Relaxed structures: Pm-3m Ca3SnO(100) on Fm-3m BaSe(100)

2 cells of Ca3SnO(100) on 2 of BaSe(100), with [001] along [011]; the film is strained by −2.8% and −2.8% in the plane and +2.1% along its normal. The learned potential PET-MAD placed the film on the substrate, for up to three pairs of terminations. DFT then relaxed up to 6 Å on each side of the interface, with the rest of the substrate held and the rest of the film rigid, and the same atoms of each slab alone.

The interface (12 Ba, 30 Ca, 10 O, 12 Se and 10 Sn atoms), relaxed in r2SCAN+rVV10:
74
Lattice="4.6734 0 0 0 9.3468 0 0 0 57.6" pbc="T T F"
Se 0.002 0.005 7.028
Se 0.002 4.679 7.028
Ba 2.339 2.341 7.051
Ba 2.339 7.014 7.051
Ba 0.003 0.005 10.281
Se 2.338 2.343 10.286
Ba 0.003 4.679 10.281
Se 2.338 7.017 10.286
Se 0 0 13.601
Ba 2.337 2.337 13.601
Se 0 4.673 13.601
Ba 2.337 7.01 13.601
Ba 0 0 16.906
Se 2.337 2.337 16.906
Ba 0 4.673 16.906
Se 2.337 7.01 16.906
Ba 2.332 2.338 20.166
Se 4.669 4.688 20.161
Ba 2.332 7.011 20.226
Se 4.669 9.338 20.321
Ba 4.665 4.615 23.391
Se 2.328 2.365 23.481
Ba 4.665 0.103 23.562
Se 2.328 6.987 23.856
O 4.664 4.461 26.034
Ca 2.327 3.794 26.186
Ca 4.663 6.612 26.308
Ca 4.663 4.222 28.523
Sn 2.327 6.742 28.51
Ca 4.663 9.258 28.597
Sn 2.327 2.039 28.758
Ca 4.663 6.732 30.94
Ca 2.327 4.418 31.02
O 4.663 4.41 31.038
Ca 2.327 9.062 31.042
O 4.663 9.068 31.024
Ca 4.663 2.073 31.101
Sn 2.327 2.067 33.461
Ca 4.664 4.404 33.461
Sn 2.327 6.74 33.461
Ca 4.664 9.077 33.461
Ca 4.664 2.067 35.915
Ca 2.327 4.404 35.915
O 4.664 4.404 35.915
Ca 4.664 6.74 35.915
Ca 2.327 9.077 35.915
O 4.664 9.077 35.915
Sn 2.327 2.067 38.369
Ca 4.664 4.404 38.369
Sn 2.327 6.74 38.369
Ca 4.664 9.077 38.369
Ca 4.664 2.067 40.822
Ca 2.327 4.404 40.822
O 4.664 4.404 40.822
Ca 4.664 6.74 40.822
Ca 2.327 9.077 40.822
O 4.664 9.077 40.822
Sn 2.327 2.067 43.276
Ca 4.664 4.404 43.276
Sn 2.327 6.74 43.276
Ca 4.664 9.077 43.276
Ca 4.663 6.741 45.635
Ca 2.325 4.391 45.737
O 4.661 4.381 45.742
Ca 2.325 9.091 45.712
O 4.661 9.098 45.678
Ca 4.662 2.065 45.818
Sn 2.322 6.717 47.975
Ca 4.66 4.61 48.216
Ca 4.66 8.868 48.177
Sn 2.323 2.073 48.327
Ca 4.659 1.866 50.493
Ca 2.317 8.529 50.503
O 4.656 9.1 50.509

The strained slab of Pm-3m Ca3SnO(100) alone (30 Ca, 10 O and 10 Sn atoms), relaxed in r2SCAN+rVV10:
50
Lattice="4.6734 0 0 0 9.3468 0 0 0 38.4" pbc="T T F"
Ca 2.325 3.881 7.124
O 4.662 4.437 7.084
Ca 4.662 6.545 7.165
Sn 2.326 6.771 9.283
Ca 4.663 4.198 9.408
Ca 4.663 9.31 9.373
Sn 2.327 2.055 9.631
Ca 4.664 6.758 11.762
Ca 2.327 9.09 11.848
Ca 4.664 2.079 11.939
Ca 2.327 4.42 11.869
O 4.664 4.438 11.889
O 4.664 9.074 11.851
Sn 2.329 2.082 14.292
Ca 4.665 4.419 14.292
Sn 2.329 6.755 14.292
Ca 4.665 9.092 14.292
Ca 4.665 2.082 16.746
Ca 2.329 4.419 16.746
O 4.665 4.419 16.746
Ca 4.665 6.755 16.746
Ca 2.329 9.092 16.746
O 4.665 9.092 16.746
Sn 2.329 2.082 19.2
Ca 4.665 4.419 19.2
Sn 2.329 6.755 19.2
Ca 4.665 9.092 19.2
Ca 4.665 2.082 21.654
Ca 2.329 4.419 21.654
O 4.665 4.419 21.654
Ca 4.665 6.755 21.654
Ca 2.329 9.092 21.654
O 4.665 9.092 21.654
Sn 2.329 2.082 24.108
Ca 4.665 4.419 24.108
Sn 2.329 6.755 24.108
Ca 4.665 9.092 24.108
Ca 4.664 6.756 26.467
Ca 2.326 9.106 26.544
O 4.663 9.112 26.509
Ca 4.664 2.08 26.649
Ca 2.326 4.406 26.569
O 4.663 4.396 26.573
Sn 2.324 6.731 28.806
Ca 4.662 4.625 29.047
Ca 4.662 8.883 29.008
Sn 2.324 2.088 29.159
Ca 4.66 1.881 31.325
Ca 2.318 8.544 31.334
O 4.657 9.114 31.34
